Relaxed structures from a DFT study of an N dangling bond (backed by three Ga) near the interface of SiO2 on the polar faces of GaN

They can include metastable forms and reference structures, such as a clean host or a free molecule. Learned potentials proposed many of the starting structures, and made any amorphous part.

A reaction's end (Ga79H7N75O73Si33, net moment 1 μB), relaxed in HSE06:
267
Lattice="11.4786 0 0 -0.4415 11.4701 0 0.483 -0.349 25.1699" pbc="T T T"
N 2.307 8.864 0.448
N 8.461 7.22 0.515
N 4.595 11.13 0.618
N 9.382 4.199 0.711
N 3.225 5.748 0.725
N 0.122 6.496 0.729
N 5.413 8.026 0.7
N 6.249 4.895 0.753
N 10.712 9.579 0.834
N 1.892 0.475 0.856
N 10.313 1.204 0.916
N 7.198 1.94 0.909
N 1.011 3.483 0.859
N 7.721 10.367 0.858
N 4.111 2.735 0.974
Ga 4.075 9.364 1.228
Ga 8.014 5.449 1.27
Ga 1.884 7.078 1.273
Ga 10.256 7.751 1.261
Ga 7.2 8.561 1.332
Ga 1.031 10.104 1.323
Ga 6.759 0.128 1.396
Ga 3.72 0.898 1.363
Ga 8.977 2.448 1.445
Ga 2.764 4.01 1.442
Ga 11.124 4.755 1.37
Ga 4.999 6.217 1.378
Ga 0.565 1.718 1.505
Ga 5.879 3.201 1.532
Ga 9.456 10.904 1.5
N 10.25 7.788 3.249
N 4.091 9.33 3.226
N 3.678 0.902 3.34
N 11.146 4.736 3.326
N 8.058 5.509 3.26
N 4.986 6.269 3.317
N 1.898 7.059 3.254
N 7.189 8.548 3.284
N 1.022 10.082 3.284
N 6.751 0.133 3.353
N 0.583 1.69 3.424
N 8.951 2.451 3.395
N 5.867 3.204 3.443
N 2.766 3.99 3.374
N 9.417 10.858 3.422
Ga 0.119 6.535 3.906
Ga 8.506 7.273 3.939
Ga 5.413 8.061 3.925
Ga 2.348 8.828 3.933
Ga 10.742 9.552 3.949
Ga 1.91 0.388 3.968
Ga 10.288 1.182 4.027
Ga 7.19 1.913 4.013
Ga 4.082 2.692 4.005
Ga 0.999 3.486 3.999
Ga 9.374 4.253 3.966
Ga 6.315 5.01 3.982
Ga 3.215 5.783 3.951
Ga 7.636 10.326 3.973
Ga 4.543 11.091 3.964
N 1.894 0.388 5.92
N 7.173 1.923 5.947
N 0.996 3.47 5.929
N 9.37 4.253 5.915
N 6.304 5.011 5.928
N 3.228 5.771 5.896
N 0.126 6.53 5.878
N 8.505 7.284 5.901
N 5.425 8.058 5.897
N 2.35 8.835 5.894
N 10.747 9.564 5.901
N 7.635 10.33 5.928
N 4.545 11.096 5.927
N 10.286 1.171 5.972
N 4.076 2.701 5.954
Ga 8.939 2.46 6.536
Ga 11.147 4.739 6.529
Ga 1.905 7.045 6.503
Ga 10.27 7.798 6.536
Ga 9.414 10.825 6.544
Ga 6.755 0.135 6.566
Ga 3.651 0.9 6.554
Ga 0.594 1.679 6.564
Ga 5.857 3.224 6.554
Ga 2.749 4.002 6.555
Ga 8.053 5.517 6.591
Ga 4.983 6.279 6.57
Ga 7.187 8.553 6.568
Ga 4.111 9.317 6.572
Ga 1.015 10.088 6.573
N 1.927 7.048 8.431
N 6.764 0.141 8.522
N 3.643 0.904 8.505
N 0.607 1.671 8.52
N 8.921 2.457 8.463
N 5.844 3.232 8.501
N 2.717 4.013 8.494
N 11.14 4.718 8.472
N 4.988 6.275 8.533
N 10.262 7.801 8.489
N 7.197 8.559 8.533
N 4.127 9.317 8.547
N 1.015 10.094 8.548
N 9.434 10.812 8.493
N 8.031 5.512 8.554
Ga 10.268 1.175 9.008
Ga 0.158 6.523 8.997
Ga 7.164 1.951 9.125
Ga 4.049 2.731 9.057
Ga 9.371 4.224 9.124
Ga 2.332 8.798 9.137
Ga 4.546 11.135 9.119
Ga 1.907 0.398 9.223
Ga 0.975 3.463 9.181
Ga 6.263 4.988 9.236
Ga 3.214 5.775 9.172
Ga 8.511 7.286 9.194
Ga 5.461 8.027 9.201
Ga 10.748 9.546 9.203
Ga 7.674 10.343 9.162
N 10.233 1.187 10.884
N 3.986 2.762 10.94
N 0.22 6.524 10.862
N 7.123 1.959 11.072
N 9.354 4.209 11.062
N 3.226 5.769 11.095
N 2.372 8.804 11.085
N 7.741 10.372 11.108
N 4.533 11.153 11.101
N 0.895 3.433 11.202
N 6.215 4.959 11.249
N 8.508 7.274 11.172
N 5.483 8.054 11.22
N 10.791 9.489 11.243
N 1.929 0.409 11.279
Ga 4.127 9.343 11.461
Ga 11.101 4.846 11.597
Ga 6.799 0.163 11.69
Ga 3.746 1.051 11.726
Ga 0.434 1.576 11.69
Ga 8.921 2.418 11.653
Ga 5.718 3.122 11.716
Ga 10.347 7.599 11.661
Ga 9.539 10.911 11.667
Ga 2.714 4.001 11.78
Ga 8.018 5.453 11.764
Ga 1.892 7.003 11.774
Ga 7.269 8.625 11.878
Ga 1.095 10.036 11.916
Ga 4.911 6.271 11.954
O 10.624 6.045 13.049
O 10.96 0.336 13.169
O 4.875 2.059 13.199
H 2.723 3.933 13.309
H 1.671 6.941 13.288
O 6.647 -0.147 13.431
O 8.95 2 13.415
O 8.185 5.308 13.553
O 7.398 8.958 13.668
O 1.482 9.77 13.66
O 4.784 6.384 13.779
Si 9.828 0.936 14.237
Si 9.604 5.58 14.239
Si 7.074 10.375 14.388
O 8.501 11.132 14.727
Si 4.949 2.425 14.805
O 6.051 3.632 14.882
O 3.15 8.068 14.922
Si 2.382 9.488 14.949
O 10.143 4.254 14.961
O 3.548 10.626 14.974
Si 3.924 6.665 15.116
O 3.5 2.912 15.326
O 2.812 5.479 15.311
O 9.616 6.823 15.275
O 10.585 1.684 15.451
O 5.413 1.197 15.732
O 0.975 3.501 15.685
O 6.11 10.256 15.699
Si 10.888 3.205 15.93
Si 2.486 4.021 15.926
O 7.37 5.828 16.034
Si 4.741 11.078 15.977
Si 6.774 4.304 16.169
O 1.522 9.562 16.301
Si 8.516 6.931 16.441
O 4.782 6.765 16.53
O 7.899 3.285 16.705
O 8.185 8.507 16.668
O 10.494 9.854 16.859
O 5.625 4.433 17.307
O 10.342 3.34 17.465
O 2.621 4.116 17.509
Si 0.487 9.58 17.51
Si 9.018 9.636 17.495
O 4.254 10.801 17.492
O 8.109 10.959 17.687
Si 5.269 5.925 17.851
O 9.113 6.453 17.864
Si 8.816 3.193 18.046
O 0.529 8.157 18.304
O 0.9 10.784 18.529
O 6.6 6.421 18.683
O 8.569 1.809 18.821
Si 2.748 4.857 18.917
O 4.063 5.811 18.913
Si 4.887 -0.193 19.025
Si 8.014 0.306 18.995
O 9.378 9.191 19.015
O 8.349 4.351 19.088
Si 8.132 5.959 19.058
O 6.428 0.256 19.162
O 1.461 5.791 19.21
O 4.002 1.143 19.283
Si 0.991 7.289 19.596
O 2.91 3.64 19.946
O 4.03 10.032 20.004
Si 1.199 -0.152 20.058
O 2.268 8.033 20.243
O 1.657 1.385 20.278
Si 3.134 2.086 20.282
O 8.162 11.08 20.34
O 8.6 6.613 20.449
Si 9.438 10.099 20.361
O 10.704 11.089 20.49
O 11.229 7.13 20.648
H 10.906 3.451 20.72
Si 2.874 9.361 20.937
O 1.687 10.45 21.045
Si 9.766 7.358 21.291
O 9.477 8.943 21.473
O 3.962 2.187 21.663
O 5.355 0.048 22.353
O 3.248 8.923 22.462
Si 4.832 1.486 22.809
O 9.649 6.759 22.817
O 5.73 8.969 23.428
O 4.935 4.503 23.505
O 1.138 7.654 23.527
O 9.795 2.245 23.628
O 6.037 2.258 23.575
O 8.369 4.423 23.649
O 11.063 4.612 23.559
O 2.34 5.051 23.571
O 1.124 1.185 23.748
O 6.976 6.576 23.666
O 7.792 -0.24 23.827
O 4.276 6.928 23.821
O 8.321 8.645 23.841
Si 2.308 8.703 23.786
Ga 5.606 10.709 23.794
O 9.911 10.66 23.846
Ga 0.778 5.906 23.939
Si 8.53 7.06 23.944
O 1.673 10.206 23.88
O 3.7 1.051 23.955
Ga 6.608 4.016 23.97
Ga 10.858 0.9 24.112
Si 9.798 3.782 24.058
Si 3.786 5.397 24.099
Si 5.74 7.569 24.102
Si 2.322 0.284 24.268
Si 8.447 10.175 24.261
H 1.504 3.079 25.007
H 11.139 9.352 24.989
H 7.652 1.555 25.055
H 4.673 2.401 25.13

A reaction's end (Ga79H5N75O73Si33, net moment 1 μB), relaxed in HSE06:
265
Lattice="11.4786 0 0 -0.4415 11.4701 0 0.483 -0.349 25.1699" pbc="T T T"
N 2.304 8.859 0.445
N 8.459 7.22 0.511
N 4.594 11.126 0.617
N 9.373 4.197 0.703
N 6.244 4.892 0.749
N 3.226 5.746 0.713
N 0.118 6.497 0.719
N 5.412 8.026 0.696
N 10.71 9.579 0.833
N 1.895 0.467 0.86
N 10.306 1.198 0.917
N 7.198 1.936 0.908
N 7.718 10.364 0.856
N 4.118 2.727 0.967
N 1.002 3.485 1.066
Ga 4.072 9.36 1.224
Ga 8.007 5.449 1.264
Ga 1.881 7.071 1.266
Ga 10.253 7.752 1.255
Ga 7.198 8.559 1.33
Ga 1.031 10.095 1.322
Ga 6.757 0.125 1.395
Ga 3.72 0.892 1.364
Ga 8.976 2.446 1.444
Ga 2.795 4.013 1.435
Ga 11.095 4.773 1.362
Ga 4.999 6.217 1.372
Ga 0.555 1.68 1.512
Ga 5.883 3.197 1.529
Ga 9.45 10.898 1.5
N 1.897 7.053 3.25
N 10.248 7.785 3.245
N 4.089 9.325 3.224
N 3.677 0.897 3.341
N 11.137 4.738 3.329
N 8.055 5.505 3.256
N 4.984 6.266 3.313
N 7.187 8.544 3.282
N 1.02 10.075 3.284
N 6.75 0.128 3.353
N 0.578 1.672 3.437
N 8.949 2.447 3.395
N 5.867 3.199 3.441
N 2.775 3.987 3.376
N 9.414 10.852 3.422
Ga 0.118 6.535 3.905
Ga 8.505 7.269 3.936
Ga 5.412 8.057 3.924
Ga 2.347 8.822 3.932
Ga 10.74 9.548 3.948
Ga 1.912 0.378 3.973
Ga 10.281 1.175 4.032
Ga 7.188 1.908 4.013
Ga 4.085 2.685 4.008
Ga 0.998 3.48 3.986
Ga 9.367 4.249 3.967
Ga 6.312 5.007 3.98
Ga 3.215 5.782 3.95
Ga 7.633 10.321 3.974
Ga 4.542 11.085 3.964
N 1.894 0.382 5.923
N 7.171 1.919 5.947
N 0.995 3.466 5.921
N 9.367 4.249 5.916
N 6.302 5.006 5.926
N 3.226 5.767 5.895
N 0.124 6.527 5.877
N 8.503 7.28 5.899
N 5.423 8.053 5.895
N 2.348 8.83 5.893
N 10.745 9.559 5.9
N 7.633 10.325 5.928
N 4.543 11.091 5.927
N 10.282 1.165 5.975
N 4.076 2.696 5.955
Ga 8.936 2.455 6.538
Ga 11.146 4.734 6.525
Ga 1.903 7.041 6.503
Ga 10.267 7.793 6.535
Ga 9.412 10.82 6.545
Ga 6.754 0.131 6.567
Ga 3.65 0.895 6.556
Ga 0.593 1.676 6.561
Ga 5.856 3.221 6.555
Ga 2.747 3.997 6.551
Ga 8.05 5.513 6.59
Ga 4.981 6.274 6.57
Ga 7.185 8.549 6.568
Ga 4.11 9.312 6.572
Ga 1.013 10.081 6.574
N 1.925 7.043 8.43
N 6.763 0.136 8.522
N 3.641 0.899 8.506
N 0.605 1.667 8.518
N 8.919 2.453 8.463
N 5.842 3.228 8.501
N 2.715 4.009 8.492
N 11.138 4.713 8.469
N 4.987 6.271 8.532
N 10.26 7.796 8.489
N 7.195 8.555 8.532
N 4.125 9.313 8.547
N 1.014 10.089 8.548
N 9.433 10.807 8.494
N 8.029 5.508 8.553
Ga 10.267 1.171 9.007
Ga 0.156 6.518 8.995
Ga 7.162 1.947 9.126
Ga 4.047 2.727 9.057
Ga 9.37 4.22 9.123
Ga 2.331 8.793 9.137
Ga 4.544 11.131 9.12
Ga 1.905 0.393 9.222
Ga 0.973 3.458 9.18
Ga 6.262 4.983 9.237
Ga 3.212 5.771 9.171
Ga 8.509 7.282 9.195
Ga 5.459 8.023 9.201
Ga 10.746 9.541 9.203
Ga 7.672 10.339 9.162
N 10.231 1.182 10.883
N 3.984 2.758 10.94
N 0.218 6.519 10.861
N 7.122 1.955 11.072
N 9.353 4.205 11.06
N 3.224 5.764 11.095
N 2.371 8.799 11.084
N 7.739 10.368 11.109
N 4.532 11.149 11.102
N 0.893 3.428 11.201
N 6.213 4.955 11.249
N 8.506 7.27 11.172
N 5.482 8.05 11.22
N 10.789 9.485 11.243
N 1.927 0.405 11.278
Ga 4.125 9.339 11.461
Ga 11.099 4.842 11.596
Ga 6.797 0.159 11.69
Ga 3.744 1.047 11.725
Ga 0.432 1.572 11.69
Ga 8.92 2.414 11.652
Ga 5.716 3.118 11.716
Ga 10.345 7.594 11.661
Ga 9.537 10.907 11.667
Ga 2.712 3.997 11.78
Ga 8.017 5.448 11.764
Ga 1.89 6.998 11.773
Ga 7.267 8.621 11.878
Ga 1.094 10.032 11.915
Ga 4.909 6.266 11.953
O 10.623 6.041 13.049
O 10.959 0.333 13.169
O 4.874 2.055 13.199
H 2.719 3.931 13.31
H 1.669 6.937 13.287
O 6.645 -0.15 13.431
O 8.949 1.997 13.415
O 8.185 5.303 13.553
O 7.395 8.954 13.668
O 1.481 9.768 13.659
O 4.783 6.381 13.778
Si 9.827 0.933 14.237
Si 9.602 5.577 14.238
Si 7.071 10.371 14.389
O 8.499 11.129 14.726
Si 4.949 2.422 14.804
O 6.053 3.628 14.881
O 3.149 8.066 14.921
Si 2.38 9.486 14.948
O 10.142 4.252 14.963
O 3.546 10.623 14.974
Si 3.923 6.663 15.115
O 3.501 2.911 15.326
O 2.812 5.476 15.309
O 9.614 6.821 15.272
O 10.584 1.681 15.451
O 5.412 1.194 15.732
O 0.975 3.498 15.682
O 6.108 10.252 15.699
Si 10.888 3.202 15.93
Si 2.485 4.019 15.925
O 7.368 5.826 16.032
Si 4.739 11.076 15.977
Si 6.773 4.302 16.168
O 1.519 9.56 16.299
Si 8.515 6.93 16.438
O 4.782 6.763 16.528
O 7.899 3.285 16.707
O 8.183 8.505 16.666
O 10.491 9.853 16.858
O 5.623 4.43 17.305
O 10.344 3.336 17.466
O 2.617 4.115 17.508
Si 0.484 9.579 17.508
Si 9.015 9.635 17.493
O 4.251 10.8 17.492
O 8.105 10.958 17.686
Si 5.269 5.922 17.849
O 9.112 6.45 17.861
Si 8.818 3.191 18.046
O 0.526 8.156 18.303
O 0.897 10.784 18.526
O 6.6 6.415 18.681
O 8.57 1.807 18.822
Si 2.747 4.857 18.916
O 4.062 5.81 18.911
Si 4.884 -0.192 19.026
Si 8.011 0.305 18.994
O 9.375 9.19 19.013
O 8.357 4.349 19.091
Si 8.133 5.956 19.057
O 6.424 0.259 19.159
O 1.46 5.791 19.21
O 3.997 1.142 19.284
Si 0.989 7.289 19.594
O 2.911 3.641 19.946
O 4.027 10.033 20.004
Si 1.194 -0.149 20.054
O 2.265 8.035 20.242
O 1.648 1.388 20.273
Si 3.128 2.085 20.283
O 8.157 11.077 20.338
O 8.599 6.615 20.446
Si 9.434 10.099 20.358
O 10.699 11.091 20.484
O 11.227 7.128 20.645
Si 2.869 9.364 20.937
O 1.683 10.454 21.042
Si 9.764 7.359 21.289
O 9.477 8.944 21.471
O 3.952 2.181 21.666
O 5.361 0.049 22.344
O 3.241 8.927 22.463
Si 4.828 1.48 22.806
O 9.645 6.761 22.813
O 5.731 8.971 23.424
O 4.938 4.507 23.491
O 11.047 4.621 23.547
O 2.343 5.064 23.549
O 1.13 7.653 23.528
O 9.789 2.242 23.623
O 6.029 2.254 23.577
O 8.362 4.418 23.64
O 6.977 6.578 23.663
O 7.79 -0.237 23.829
O 1.125 1.193 23.769
O 4.279 6.93 23.816
O 8.322 8.649 23.838
Si 2.298 8.704 23.783
Ga 5.605 10.71 23.79
O 9.91 10.665 23.846
Ga 0.778 5.896 23.927
Si 8.529 7.064 23.94
O 1.663 10.207 23.883
O 3.707 1.032 23.956
Si 9.793 3.78 24.047
Ga 6.605 4.011 23.963
Ga 10.861 0.907 24.11
Si 3.786 5.398 24.084
Si 5.74 7.57 24.097
Si 2.32 0.286 24.273
Si 8.447 10.179 24.259
H 11.138 9.355 24.988
H 7.655 1.55 25.054
H 4.684 2.388 25.123
